Relaxed structures: amorphous SiO2/HfO2 with an oxide layer of 75% Pm and 25% Sr

Each slab has the added oxide between SiO2 below and HfO2 above. Learned potentials melted, quenched and relaxed it. DFT then relaxed only its middle, for up to 12 steps.

A slab (Hf24O107Pm6Si24Sr2), relaxed in r2SCAN:
163
Lattice="10.5 0 0 0 10.5 0 0 0 29" pbc="T T F"
O 4.016 4.548 5.13
O 1.372 5.433 5.249
O 9.2 5.596 5.202
O 5.059 8.904 5.211
O 6.581 5.103 5.336
O 3.246 7.139 5.309
O 7.426 7.683 5.375
O 7.062 10.428 5.448
O 5.934 2.507 5.494
O 8.515 2.015 5.597
O 2.529 9.743 5.588
Si 2.9 5.617 5.717
O 0.161 3.307 5.77
Si 5.436 4.038 5.801
Si 7.759 6.128 5.784
O 0.315 0.647 5.9
Si 0.003 4.905 5.923
Si 3.629 8.592 5.881
Si 6.535 8.962 5.877
Si 7.073 1.446 6.027
Si 9.963 1.967 6.3
Si 1.467 10.311 6.673
O 2.956 5.472 7.343
O 5.168 4.098 7.417
O 7.894 6.068 7.395
O 0.84 8.974 7.391
O 10.377 5.223 7.522
O 3.792 8.636 7.517
O 6.391 8.9 7.516
O 7.075 1.338 7.646
O 2.117 0.875 7.746
O 9.82 1.981 7.92
O 5.305 6.587 7.876
Si 4.356 5.309 8.141
O 4.625 1.343 8.225
Si 5.158 8.145 8.258
Si 9.157 5.873 8.375
Si 0.011 8.681 8.783
O 9.45 9.927 8.835
Si 3.166 1.175 8.93
Si 6.098 1.617 8.896
O 9.644 7.32 8.87
Si 9.753 0.969 9.184
O 8.709 4.737 9.421
O 6.471 3.061 9.527
O 4.014 5.273 9.726
O 2.59 2.464 9.784
O 5.14 8.509 9.807
O 3.438 0.004 10.03
O 6.07 0.536 10.147
O 0.613 0.915 10.091
O 0.969 8.645 10.072
O 8.647 1.559 10.205
Si 7.388 4.227 10.198
Si 4.876 9.937 10.532
Si 1.349 2.189 10.811
O 6.561 5.428 10.757
O 0.058 3.184 11.036
Si 3.724 5.836 11.238
O 2.395 6.781 11.165
Si 9.171 2.429 11.497
Si 1.325 7.964 11.512
O 8.017 3.577 11.633
O 5.028 9.751 12.094
O 3.407 4.508 12.171
O 4.805 6.586 12.191
O 1.812 1.91 12.313
O 10.474 7.464 12.291
O 1.92 9.047 12.568
O 9.11 1.425 12.757
Pm 6.515 5.107 12.966
Pm 6.625 0.55 13.076
Sr 3.974 8.24 13.631
Pm 10.459 9.771 13.704
Si 1.395 2.398 13.842
O 6.328 2.654 13.788
Si 3.236 4.703 13.807
O 0.135 3.436 14.005
Pm 10.491 6.108 14.111
O 2.329 5.972 14.157
O 2.7 3.255 14.319
O 8.172 5.945 14.292
O 4.72 4.811 14.53
O 1.252 0.949 14.573
O 8.18 0.005 14.722
O 5.382 10.235 14.796
Pm 8.791 2.37 15.119
O 0.125 8.138 15.178
Hf 5.499 3.12 15.534
O 6.695 7.877 15.844
O 7.116 4.213 15.992
Sr 3.16 0.111 16.236
Hf 6.822 9.815 16.214
Hf 7.543 6.146 16.289
O 3.936 2.299 16.413
O 6.802 1.757 16.565
O 10.236 1.983 16.638
O 9.324 6.082 17.031
Pm 10.359 8.15 17.456
O 8.538 9.562 17.604
O 5.335 9.895 17.579
O 1.717 9.366 17.731
O 5.229 4.17 17.849
O 1.802 4.15 17.994
Hf 3.524 2.964 18.247
O 8.786 3.592 18.226
Hf 0.249 2.678 18.329
Hf 6.867 2.77 18.391
O 2.143 1.527 18.484
O 7.06 6.171 18.495
O 4.986 1.833 19.053
O 0.145 6.488 19.185
O 3.579 6.475 19.151
Hf 8.912 5.302 19.27
O 10.325 1.093 19.426
O 7.346 1.178 19.382
Hf 5.294 5.489 19.437
Hf 1.645 10.307 19.445
Hf 1.86 5.489 19.53
Hf 8.733 10.261 19.497
Hf 5.395 10.403 19.474
O 10.476 9.139 19.922
O 0.071 4.072 19.982
O 3.573 4.087 20.003
O 6.951 4.123 19.991
O 7.003 9.209 20.022
O 3.544 9.65 19.961
O 1.781 0.017 21.624
O 5.284 0.015 21.621
O 8.78 0.016 21.626
O 1.782 5.264 21.612
O 5.284 5.266 21.611
O 8.782 5.264 21.611
O 1.782 2.736 21.811
O 5.279 2.737 21.812
O 8.78 2.737 21.812
O 1.782 7.99 21.816
O 5.281 7.989 21.815
O 8.782 7.989 21.816
Hf 3.531 3.85 22.095
Hf 0.032 3.851 22.093
Hf 7.03 3.851 22.094
Hf 0.032 9.104 22.108
Hf 3.532 9.102 22.106
Hf 7.031 9.103 22.107
Hf 1.781 1.267 23.206
Hf 5.281 1.265 23.205
Hf 8.78 1.269 23.207
Hf 1.781 6.512 23.198
Hf 5.281 6.512 23.198
Hf 8.781 6.511 23.198
O 0.031 2.412 23.623
O 3.53 2.41 23.626
O 7.029 2.412 23.624
O 0.031 5.216 23.568
O 3.532 5.216 23.568
O 7.034 5.217 23.568
O 0.031 7.656 23.627
O 3.53 7.656 23.628
O 7.029 7.657 23.627
O 0.032 10.47 23.583
O 3.535 10.468 23.58
O 7.029 10.47 23.582

A slab (Hf24O107Pm6Si24Sr2), relaxed in r2SCAN:
163
Lattice="10.5 0 0 0 10.5 0 0 0 30" pbc="T T F"
O 6.726 3.791 5.445
O 4.233 2.712 5.515
O 1.91 1.123 5.904
O 9.252 4.657 5.941
Si 5.255 3.833 6.13
O 4.84 5.424 6.109
O 0.233 6.815 6.258
O 0.331 9.541 6.28
Si 3.357 1.663 6.431
Si 7.985 3.82 6.473
O 4.16 0.255 6.659
O 8.543 8.26 6.733
O 8.288 2.269 6.791
Si 10.364 5.351 6.896
Si 10.164 8.204 6.893
Si 1.011 0.326 7.006
O 1.026 4.237 7.039
O 6.202 9.382 7.132
O 4.175 7.852 7.265
Si 4.406 6.244 7.474
Si 4.647 9.438 7.512
O 10.489 1.35 7.711
O 2.946 2.609 7.712
O 5.408 3.419 7.726
Si 7.622 9.087 7.786
O 7.623 4.59 7.863
O 3.037 5.492 7.865
Si 8.918 1.454 8.029
Si 2.288 4.052 8.04
O 8.337 10.475 8.123
O 1.908 10.267 8.23
O 9.9 5.67 8.428
O 10.433 8.205 8.507
Si 6.268 4.406 8.716
O 5.475 5.844 8.683
O 4.267 9.809 9.053
O 7.386 8.302 9.171
O 8.599 2.178 9.427
Si 10.288 6.881 9.434
O 1.827 3.766 9.552
Si 2.765 10.165 9.619
O 6.238 3.849 10.183
O 1.13 6.601 10.256
O 2.646 1.141 10.361
O 9.121 7.047 10.522
Si 1.934 2.599 10.665
Si 7.918 8.166 10.704
O 2.401 8.914 10.656
Si 9.28 2.539 10.874
O 0.389 2.251 11.053
O 8.722 9.487 11.239
O 8.854 3.971 11.389
Si 1.878 7.515 11.383
O 2.742 3.432 11.831
O 6.958 7.538 11.804
O 8.546 1.504 11.926
O 3.034 6.405 11.879
Pm 6.555 3.504 12.298
Si 8.904 0.008 12.504
Si 3.017 4.863 12.622
Sr 9.475 5.883 12.587
O 0.872 7.749 12.607
O 4.535 4.861 13.162
Pm 5.2 7.336 13.289
O 10.286 10.484 13.323
O 7.713 10.164 13.544
O 5.101 9.719 13.566
O 5.988 1.81 13.7
O 1.717 4.854 13.652
O 7.67 4.722 13.793
Si 6.281 0.241 14.002
O 3.35 8.062 14.553
Pm 1.132 8.695 14.673
O 2.335 0.108 14.778
Pm 0.58 1.696 14.79
O 9.898 5.064 14.913
O 8.873 2.616 15.09
Si 8.488 4.176 15.095
Si 1.021 5.047 15.184
O 5.873 6.857 15.354
Hf 4.034 9.89 15.508
O 6.153 0.13 15.616
O 1.42 6.503 15.674
O 1.389 3.719 16.025
Pm 5.752 2.709 16.092
O 0.007 0.197 16.281
O 7.544 4.595 16.353
Pm 3.718 6.436 16.36
O 4.131 4.12 16.531
O 4.129 1.134 16.66
Hf 7.019 6.53 17.053
O 3.575 8.757 17.109
Sr 7.984 0.175 17.202
O 8.211 8.097 17.159
Si 0.495 0.659 17.796
O 1.894 1.473 17.873
Hf 2.675 3.54 17.922
O 5.327 6.812 18.055
O 6.311 1.933 18.169
O 9.837 1.711 18.284
O 2.708 5.534 18.37
O 0.117 6.67 18.45
Hf 4.349 0.833 18.615
O 0.456 9.706 18.556
O 5.637 9.686 18.66
O 8.018 5.988 18.776
Hf 9.18 7.962 19.026
Hf 4.166 8.171 19.098
O 4.08 2.762 19.186
O 1.167 3.8 19.296
O 8.375 9.85 19.367
O 3.19 10.078 19.661
Hf 1.224 5.963 19.788
Hf 10.117 2.733 20.012
O 8.137 3.274 20.004
O 2.431 7.683 19.991
Hf 6.234 2.767 20.065
Hf 1.379 9.547 20.348
Hf 6.748 9.482 20.378
O 7.863 7.647 20.557
O 5.646 0.906 20.68
O 5.946 4.633 20.684
Hf 7.838 5.542 20.67
O 0.04 8.023 20.733
O 0.252 0.944 20.771
O 9.991 4.799 20.788
O 5.255 8.107 20.766
O 1.384 2.735 22.414
O 6.634 2.737 22.413
O 1.381 6.225 22.415
O 6.633 6.227 22.415
O 1.38 9.726 22.411
O 6.629 9.731 22.41
O 4.106 2.728 22.614
O 9.355 2.729 22.608
O 4.104 6.225 22.614
O 9.354 6.228 22.611
O 4.101 9.723 22.608
O 9.353 9.729 22.602
Hf 5.215 0.975 22.895
Hf 10.467 0.979 22.894
Hf 5.22 4.477 22.901
Hf 10.47 4.478 22.898
Hf 5.215 7.975 22.897
Hf 10.466 7.978 22.894
Hf 2.631 2.725 24.001
Hf 7.882 2.727 23.998
Hf 2.63 6.223 24.003
Hf 7.882 6.228 24
Hf 2.629 9.721 23.998
Hf 7.881 9.727 23.994
O 1.333 0.979 24.367
O 3.774 0.97 24.421
O 6.584 0.981 24.367
O 9.026 0.975 24.419
O 1.337 4.478 24.376
O 3.779 4.473 24.427
O 6.588 4.481 24.377
O 9.029 4.476 24.421
O 1.333 7.975 24.37
O 3.775 7.975 24.425
O 6.585 7.982 24.369
O 9.026 7.981 24.419

A slab (Hf24O107Pm6Si24Sr2), relaxed in r2SCAN:
163
Lattice="10.5 0 0 0 10.5 0 0 0 30" pbc="T T F"
O 2.177 1.953 5.237
O 4.917 3.121 5.499
O 10.025 1.533 5.655
O 7.594 2.522 5.751
O 1.139 9.95 5.757
O 7.888 10.375 5.884
Si 1.027 1.058 6.015
Si 3.613 2.255 6.01
O 4.228 0.771 6.184
Si 8.544 1.323 6.299
Si 6.32 3.353 6.336
O 6.665 4.953 6.343
O 7.317 7.693 6.281
O 0.892 7.412 6.495
O 9.104 5.886 6.616
O 3.289 8.769 6.635
O 0.946 4.78 6.838
Si 1.653 8.799 6.804
Si 7.544 6.204 6.923
Si 7.343 9.203 6.884
Si 0.102 6.146 7.145
Si 4.272 9.977 7.153
O 3.107 3.1 7.31
O 5.803 9.532 7.276
O 1.308 1.248 7.62
O 6.145 2.661 7.814
Si 2.081 4.221 7.845
O 8.712 1.345 7.944
O 3.034 5.487 8.2
O 8.376 9.32 8.164
O 1.35 9.315 8.345
O 3.615 0.023 8.538
O 7.179 6.339 8.502
Si 2.012 0.276 8.732
O 10.498 6.438 8.725
Si 8.544 0.18 9.068
O 1.325 3.527 9.099
Si 5.67 3.129 9.366
O 4.943 4.561 9.408
Si 3.677 5.541 9.708
O 7.115 0.361 9.823
O 4.62 2.017 9.834
Si 7.154 6.861 10.035
O 9.784 0.181 10.13
O 2.231 0.82 10.248
O 6.48 8.316 10.214
Si 10.131 6.265 10.255
O 3.989 6.983 10.271
O 8.691 6.893 10.519
O 6.798 3.337 10.58
Si 1.304 3.926 10.668
Si 3.801 1.002 10.77
O 10.335 4.751 10.803
O 2.628 4.862 10.798
Si 6.26 9.841 10.75
O 4.619 10.041 10.784
O 6.473 5.894 11.121
O 0.589 7.129 11.229
Si 10.038 0.059 11.756
O 1.119 2.856 11.811
Si 6.693 4.439 11.823
O 9.558 9.004 12.133
O 3.917 1.58 12.265
Pm 4.144 7.887 12.283
O 6.656 9.979 12.263
O 0.991 0.04 12.435
O 9.056 1.001 12.601
Si 10.444 7.69 12.597
O 5.354 4.262 12.738
O 7.96 4.397 12.829
Pm 9.767 3.095 12.997
O 1.352 7.87 13.447
O 6.057 7.601 13.485
O 9.383 7.004 13.582
O 3.492 9.727 13.592
O 3.48 5.871 13.79
Pm 7.955 9.27 13.82
Hf 4.191 1.097 14.124
Si 4.596 4.677 14.116
Hf 1.547 9.914 14.255
O 0.612 4.781 14.484
O 4.06 3.305 14.808
Hf 1.706 6.374 14.93
O 5.865 0.314 14.972
Si 5.935 7.143 15.017
O 2.4 1.033 15.085
O 5.746 5.5 15.101
O 10.077 9.745 15.052
Pm 8.856 5.473 15.242
O 9.175 3.033 15.409
O 7.337 7.687 15.71
O 4.796 8.044 15.754
O 1.931 8.566 15.867
Sr 1.52 3.016 16.054
O 0.061 6.599 16.347
O 2.95 6.082 16.44
Pm 6.143 9.732 16.808
Pm 10.447 8.894 17.095
Hf 3.34 7.948 17.185
Hf 8.844 2.565 17.298
O 7.231 1.327 17.544
O 10.439 1.458 17.596
O 9.018 4.554 17.639
O 4.149 9.949 17.8
O 1.397 4.369 18.087
Hf 0.061 5.741 18.311
O 4.85 7.155 18.316
O 1.667 7.352 18.398
O 9.152 7.447 18.432
Sr 3.64 4.884 18.592
O 1.573 9.929 18.846
O 8.861 10.061 18.987
Hf 3.428 0.427 19.51
Hf 0.082 0.677 19.531
Hf 7.175 0.814 19.51
O 5.224 1.612 19.644
O 8.789 2.13 19.66
O 1.891 1.823 19.759
O 6.624 9.293 19.752
Hf 5.23 7.762 20.137
Hf 8.598 8.188 20.108
O 0.186 6.317 20.332
Hf 1.656 8.091 20.264
O 3.534 6.419 20.44
O 7.019 6.69 20.421
O 3.549 9.104 20.39
O 10.45 9.07 20.615
O 3.572 3.76 21.139
O 7.009 3.775 21.231
O 0.054 3.76 21.282
O 3.566 1.207 21.524
O -0.001 1.267 21.511
O 7.088 1.265 21.518
Hf 5.28 2.737 21.688
Hf 1.801 2.771 21.677
Hf 8.796 2.832 21.725
O 1.776 7.215 22.112
O 5.278 7.215 22.107
O 8.79 7.211 22.111
Hf 0.048 5.678 22.311
Hf 3.548 5.681 22.309
Hf 7.052 5.679 22.309
O 1.797 4.692 22.808
O 5.298 4.695 22.806
O 8.796 4.688 22.816
O 1.781 9.786 22.789
O 5.286 9.787 22.777
O 8.781 9.782 22.792
Hf 0.027 0.384 23.336
Hf 3.528 0.387 23.326
Hf 7.029 0.386 23.338
O 1.786 1.722 23.491
O 5.285 1.722 23.493
O 8.788 1.718 23.509
Hf 1.783 8.118 23.918
Hf 5.284 8.123 23.913
Hf 8.787 8.114 23.919
O 3.537 6.867 24.05
O 7.038 6.869 24.047
O 0.038 6.863 24.056
O 0.033 9.304 24.638
O 3.539 9.309 24.629
O 7.027 9.307 24.638

A slab (Hf24O107Pm6Si24Sr2), relaxed in r2SCAN:
163
Lattice="10.5 0 0 0 10.5 0 0 0 29" pbc="T T F"
O 7.251 0.693 5.149
O 4.544 0.043 5.233
O 0.292 7.362 5.18
O 1.915 9.595 5.305
O 9.718 9.804 5.265
O 3.735 7.748 5.374
O 5.562 2.706 5.623
O 0.119 4.393 5.598
Si 0.486 8.895 5.75
Si 5.759 1.071 5.786
Si 3.477 9.357 5.755
Si 8.717 0.44 5.881
O 9.642 1.796 5.88
O 4.323 5.068 5.88
Si 0.344 5.976 6.077
Si 3.5 6.407 6.336
Si 5.507 4.121 6.495
Si 10.071 3.192 6.592
O 6.832 5.11 6.627
O 1.92 6.02 6.554
O 9.479 6.137 7.006
O 5.866 0.78 7.383
O 8.721 3.647 7.357
O 0.529 8.757 7.384
O 3.595 9.379 7.384
O 8.28 10.356 7.353
Si 8.234 5.179 7.494
O 0.654 3.058 7.808
O 4.152 6.838 7.763
O 6.113 8.684 7.769
O 5.189 3.599 8.003
Si 6.819 10.139 8.036
Si 4.563 8.34 8.188
O 0.574 0.648 8.38
O 3.02 2.247 8.616
Si 1.411 1.99 8.795
Si 0.458 9.596 8.756
O 8.008 5.537 9.052
Si 4.316 3.057 9.246
O 9.522 9.109 9.433
O 6.916 0.065 9.596
O 4.544 8.442 9.793
O 1.566 9.486 9.921
O 3.785 4.309 10.125
O 5.302 2.107 10.156
O 7.109 7.857 10.292
O 1.346 1.753 10.444
O 9.941 4.207 10.449
Si 8.847 5.457 10.434
Si 6.678 1.351 10.564
O 7.968 2.333 10.568
Si 8.656 8.381 10.6
O 9.423 6.905 10.863
Si 5.587 7.843 10.892
Si 1.583 0.193 11.064
O 5.131 6.339 11.29
Si 8.896 3.333 11.466
Si 3.909 5.254 11.493
O 3.105 0.022 11.617
O 8.009 4.756 11.684
O 2.49 5.96 11.826
O 8.592 9.116 11.983
O 6.699 0.752 12.085
O 5.518 8.782 12.216
O 0.546 10.393 12.214
O 9.709 2.647 12.635
O 4.062 4.165 12.681
Pm 1.552 3.794 12.761
Si 6.053 10.074 13.049
Si 3.143 0.297 13.227
Pm 1.407 7.695 13.307
Pm 9.156 0.342 13.505
O 2.57 1.769 13.469
O 4.753 0.399 13.638
Sr 8.356 7.242 13.637
O 0.416 5.608 13.654
O 2.552 9.569 14.077
O 7.068 9.667 14.202
Pm 4.649 2.8 14.419
O 10.154 8.838 14.375
O 6.718 3.462 14.621
O 6.576 6.513 15.049
O 2.146 3.939 15.056
Hf 0.73 5.311 15.628
O 1.783 7.052 15.566
O 9.79 1.187 15.658
O 9.184 5.623 15.656
Hf 7.337 4.886 15.821
Pm 0.979 10.131 15.835
O 2.724 1.294 16.277
Sr 5.61 8.309 16.307
O 5.259 0.535 16.557
O 4.602 3.124 16.711
O 3.273 9.226 16.855
Si 3.741 0.288 17.041
Hf 2.576 3.272 17.044
O 0.471 3.574 17.092
O 3.104 5.31 17.289
O 7.6 3.356 17.389
O 0.525 8.635 17.494
O 7.766 0.838 17.594
Hf 9.517 1.992 17.595
O 7.258 5.927 17.641
O 0.559 6.029 17.678
Pm 9.14 7.202 17.711
Hf 2.221 7.324 17.683
Hf 6.023 2.099 17.828
O 0.645 0.787 17.946
O 4.133 7.327 18.407
O 3.73 0.505 18.655
O 6.061 9.042 18.692
O 2.344 3.546 19.042
O 5.622 3.743 19.054
Hf 4.134 5.285 19.143
O 9.375 3.523 19.174
Hf 0.559 4.633 19.191
Hf 7.477 4.705 19.205
O 9.068 8.866 19.199
Hf 0.344 9.816 19.213
Hf 7.561 10.24 19.25
O 2.171 8.832 19.421
Hf 4.154 9.164 19.423
O 9.288 6.041 19.648
O 9.359 0.881 19.694
O 6.104 1.14 19.674
O 2.246 6.128 19.691
O 5.898 6.107 19.81
O 0.603 4.99 21.318
O 4.103 4.988 21.316
O 7.6 4.99 21.319
O 0.605 10.241 21.315
O 4.101 10.237 21.316
O 7.6 10.24 21.313
O 0.603 2.267 21.511
O 4.102 2.264 21.511
O 7.601 2.266 21.51
O 0.601 7.515 21.509
O 4.102 7.512 21.51
O 7.601 7.515 21.51
Hf 2.351 1.15 21.802
Hf 5.851 1.149 21.801
Hf 9.352 1.152 21.797
Hf 2.351 6.399 21.799
Hf 5.851 6.399 21.801
Hf 9.351 6.401 21.802
Hf 0.603 3.735 22.901
Hf 4.103 3.734 22.899
Hf 7.602 3.735 22.901
Hf 0.603 8.985 22.898
Hf 4.102 8.983 22.9
Hf 7.602 8.986 22.897
O 2.352 2.585 23.328
O 5.853 2.585 23.327
O 9.352 2.587 23.326
O 2.353 5.026 23.272
O 5.849 5.026 23.273
O 9.352 5.029 23.274
O 2.351 7.835 23.324
O 5.852 7.835 23.326
O 9.352 7.838 23.325
O 2.351 10.276 23.273
O 5.852 10.276 23.272
O 9.351 10.278 23.267

A slab (Hf24O107Pm6Si24Sr2), relaxed in r2SCAN:
163
Lattice="10.5 0 0 0 10.5 0 0 0 29" pbc="T T F"
O 6.674 5.241 5.063
O 9.338 4.465 5.204
O 5.724 2.921 5.307
O 8.583 6.984 5.293
O 5.652 0.36 5.437
O 3.814 4.537 5.518
O 0.122 8.522 5.535
O 7.84 9.416 5.531
O 0.932 2.723 5.58
Si 8.158 5.497 5.693
O 5.369 8.294 5.683
O 1.144 0.239 5.778
Si 5.435 4.437 5.762
O 3.397 1.702 5.87
O 3.029 6.829 5.899
Si 9.041 8.372 5.949
Si 5.002 1.686 6.053
Si 6.322 9.556 6.097
Si 0.051 3.935 6.158
Si 1.845 1.586 6.28
O 1.177 5.092 6.38
O 2.973 9.179 6.424
Si 1.333 9.261 6.381
Si 2.759 5.348 6.481
Si 4.019 7.942 6.515
O 5.596 4.886 7.324
O 8.157 5.403 7.32
O 5.412 1.902 7.598
O 9.838 3.473 7.552
O 8.956 8.503 7.571
O 6.14 9.698 7.715
O 1.737 1.59 7.9
O 0.969 8.95 7.938
O 4.577 7.365 7.952
O 3.217 5.222 8.064
Si 8.679 4.283 8.371
Si 4.744 5.787 8.377
O 9.903 0.354 8.633
Si 9.995 9.21 8.583
O 7.448 3.324 8.829
Si 6.261 2.226 8.942
Si 0.753 1.238 9.12
Si 5.946 9.897 9.319
O 6.789 0.796 9.552
O 9.257 4.913 9.735
O 1.628 0.185 9.946
O 4.968 5.697 9.943
O 4.438 10.08 9.947
O 0.493 2.435 10.141
O 5.338 2.865 10.099
O 10.333 8.611 10.075
O 6.612 8.676 10.149
Si 0.997 9.564 10.889
O 2.368 8.62 10.989
O 7.276 4.286 11.331
Si 8.838 4.674 11.329
Si 3.704 9.651 11.382
Si 5.969 3.36 11.514
Pm 1.192 6.549 11.532
O 1.564 4.406 11.618
Si 4.781 5.826 11.577
Si 0.701 3.064 11.667
Si 6.383 8.227 11.731
O 9.591 3.362 11.96
O 6.123 6.649 11.97
O 9.383 5.993 12.052
O 0.143 10.097 12.09
O 4.84 4.312 12.198
O 3.464 6.471 12.183
O 4.917 8.852 12.169
O 6.274 2.082 12.432
O 3.04 0.026 12.505
Sr 8.413 0.528 12.557
O 7.631 8.701 12.558
O 1.35 2.229 12.869
O 1.064 7.506 13.498
Pm 9.195 7.507 13.863
Pm 1.128 0.246 14.085
Si 6.273 2.258 14.124
Pm 2.753 3.536 14.314
Pm 3.346 7.722 14.271
O 7.233 3.537 14.353
O 9.353 9.639 14.417
O 6.907 0.792 14.497
O 9.552 1.792 14.637
O 4.752 2.296 14.646
O 3.257 5.678 15.329
O 0.416 4.087 15.357
O 8.039 6.345 15.42
O 5.332 8.127 15.425
O 2.883 9.792 15.449
Hf 8.933 3.476 15.47
Pm 5.173 10.39 15.795
Hf 8.861 0.331 15.952
O 2.158 2.164 16.022
O 0.37 0.041 16.253
O 7.804 2.085 16.564
Hf 6.891 7.364 16.62
O 7.308 9.51 16.669
Hf 2.083 0.346 17.238
Hf 1.015 3.492 17.247
Hf 3.496 5.739 17.307
O 9.539 3.555 17.52
O 4.112 0.302 17.792
O 4.023 3.928 17.839
O 5.485 6.494 17.835
O 1.6 5.258 17.88
O 9.183 0.441 18.106
O 8.307 7.603 18.07
O 3.107 7.45 18.317
O 1.208 1.834 18.497
Hf 8.066 2.399 18.574
Hf 7.92 9.406 18.755
O 1.32 9.755 18.765
O 6.777 0.848 19.03
O 6.792 3.783 19.097
Sr 0.817 7.446 19.273
O 6.096 8.908 19.346
Hf 4.957 0.273 19.619
Hf 4.932 3.84 19.592
Hf 4.671 7.497 19.557
Hf 0.059 0.529 19.675
O 4.153 2.081 20.136
O 4.112 5.614 20.147
O 9.265 2.084 20.159
O 3.788 9.196 20.233
O 9.36 9.31 20.156
O 5.241 0.39 21.805
O 10.493 0.398 21.809
O 5.235 3.893 21.8
O 10.487 3.907 21.806
O 5.243 7.388 21.808
O 10.495 7.412 21.817
O 2.712 0.396 22.001
O 7.962 0.397 22.005
O 2.706 3.896 21.992
O 7.959 3.902 21.999
O 2.713 7.399 22.004
O 7.965 7.401 22.012
Hf 3.823 2.147 22.282
Hf 9.072 2.151 22.286
Hf 3.826 5.645 22.283
Hf 9.077 5.651 22.296
Hf 3.828 9.147 22.288
Hf 9.081 9.151 22.3
Hf 1.239 0.4 23.394
Hf 6.488 0.394 23.392
Hf 1.238 3.9 23.389
Hf 6.484 3.895 23.388
Hf 1.244 7.401 23.399
Hf 6.489 7.394 23.396
O 5.187 2.146 23.758
O 7.629 2.148 23.811
O 2.382 2.151 23.811
O 10.438 2.159 23.76
O 2.388 5.646 23.81
O 5.191 5.639 23.761
O 7.634 5.644 23.82
O 10.446 5.655 23.769
O 5.192 9.143 23.766
O 7.634 9.148 23.822
O 2.388 9.152 23.817
O 10.444 9.159 23.78

A slab (Hf24O107Pm6Si24Sr2), relaxed in r2SCAN:
163
Lattice="10.5 0 0 0 10.5 0 0 0 29" pbc="T T F"
O 9.456 5.36 5.091
O 6.75 5.894 5.113
O 4.896 7.964 5.087
O 4.37 0.25 5.388
O 0.571 7.324 5.388
O 1.628 4.806 5.473
O 4.18 5.397 5.545
O 2.514 9.02 5.489
Si 5.356 6.507 5.706
O 3.513 2.834 5.832
Si 0.357 5.767 5.827
Si 4.083 9.208 5.811
O 0.042 10.028 5.841
O 6.089 2.103 5.854
Si 8.049 5.33 5.918
Si 1.043 8.726 6.048
Si 3.06 4.377 6.146
Si 4.574 1.642 6.205
O 7.927 3.803 6.426
O 8.487 1.21 6.623
Si 7.349 2.369 6.835
Si 9.803 0.37 7.045
O 8.207 6.273 7.238
O 5.62 6.753 7.289
O 0.142 5.611 7.447
O 4.476 9.098 7.392
O 1.114 8.47 7.64
O 0.369 1.413 7.75
O 4.504 1.344 7.81
O 2.906 4.525 7.769
Si 4.758 7.742 8.226
O 9.441 9.755 8.174
O 6.78 2.412 8.371
Si 9.351 6.058 8.352
O 3.315 7.041 8.393
Si 0.017 8.71 8.798
Si 5.479 1.716 9.038
Si 2.84 5.622 8.956
O 9.578 7.43 9.118
O 1.153 3.289 9.224
Si 0.472 1.815 9.364
O 9.35 4.849 9.429
O 1.373 5.844 9.597
O 5.423 7.881 9.684
Si 0.421 4.565 9.82
O 5.839 0.382 9.903
O 4.865 2.747 10.122
O 9.614 2.018 10.189
O 0.788 8.998 10.161
O 1.502 0.92 10.282
O 3.699 5.199 10.265
Si 5.674 7.685 11.264
Si 1.236 10.117 11.251
O 0.339 4.412 11.418
Si 6.076 0.151 11.486
Si 5.409 2.974 11.639
O 7.665 0.024 11.732
O 7.077 7.16 11.713
O 6.877 3.535 11.754
Si 3.676 5.376 11.87
O 5.4 9.215 11.943
Pm 8.984 3.081 12.057
O 4.491 6.811 12.088
O 10.352 10.383 12.14
O 5.384 1.416 12.314
O 2.329 9.656 12.314
O 4.395 4.007 12.421
Si 0.625 5.427 12.695
O 2.274 5.544 12.667
O 10.416 6.85 12.694
Si 8.887 10.479 12.819
O 8.802 1.418 13.573
O 10.297 4.471 13.711
Pm 8.197 7.084 13.678
O 8.773 9.316 13.909
Pm 4.418 8.527 14.115
Sr 0.818 8.699 14.106
O 7.872 5.056 14.794
O 5.98 7.061 14.98
O 5.94 10.129 15.14
Sr 4.332 1.379 15.228
O 3.997 4.755 15.399
O 2.622 7.082 15.426
Hf 6.028 5.024 15.624
O 9.703 7.048 15.563
O 3.221 9.687 15.555
Pm 7.875 1.099 15.702
Hf 9.791 4.939 15.724
O 1.345 4.653 15.802
O 6.184 2.954 16.05
Si 2.685 5.541 15.991
O 9.317 3.036 16.255
O 0.63 9.433 16.386
Pm 6.222 8.519 16.999
Hf 2.441 8.588 17.085
O 8.198 9.84 17.098
Hf 9.702 8.338 17.269
O 6.161 5.288 17.527
O 2.795 5.453 17.64
O 4.427 1.597 17.674
O 7.948 7.329 17.715
O 4.211 7.697 17.745
O 0.682 1.667 17.811
O 9.616 5.176 17.775
O 7.779 1.699 17.923
O 0.92 7.435 17.903
Pm 2.545 3.099 18.03
Hf 6.087 3.064 18.214
Hf 9.566 3.061 18.259
O 2.607 9.853 18.69
O 6.072 9.808 18.949
O 4.486 4.028 19.002
O 0.785 3.944 19.126
O 7.772 3.919 19.059
Hf 7.843 5.926 19.146
Hf 4.317 6.057 19.094
O 9.762 9.607 19.089
Hf 7.959 0.178 19.198
Hf 0.855 0.389 19.294
Hf 4.386 0.412 19.326
Hf 0.804 5.921 19.258
O 2.614 1.619 19.822
O 9.552 1.6 19.817
O 5.987 1.725 19.813
O 6.099 6.782 19.776
O 9.568 6.771 19.842
O 2.587 6.729 19.871
O 0.829 0.424 21.443
O 4.339 0.424 21.444
O 7.83 0.422 21.447
O 0.829 5.674 21.443
O 4.336 5.675 21.445
O 7.83 5.671 21.447
O 0.828 2.947 21.636
O 4.331 2.949 21.637
O 7.828 2.947 21.643
O 0.831 8.199 21.635
O 4.333 8.199 21.639
O 7.831 8.198 21.641
Hf 2.581 1.835 21.927
Hf 6.08 1.831 21.932
Hf 9.578 1.832 21.93
Hf 2.582 7.085 21.927
Hf 6.082 7.082 21.931
Hf 9.58 7.083 21.928
Hf 0.83 4.419 23.025
Hf 4.331 4.418 23.027
Hf 7.83 4.418 23.03
Hf 0.832 9.668 23.025
Hf 4.334 9.668 23.027
Hf 7.833 9.668 23.03
O 2.582 0.461 23.395
O 6.081 0.459 23.406
O 9.581 0.46 23.402
O 2.579 5.711 23.397
O 6.08 5.709 23.404
O 9.579 5.71 23.401
O 2.579 3.271 23.451
O 6.078 3.268 23.457
O 9.581 3.27 23.454
O 2.582 8.521 23.452
O 6.082 8.517 23.456
O 9.584 8.52 23.453
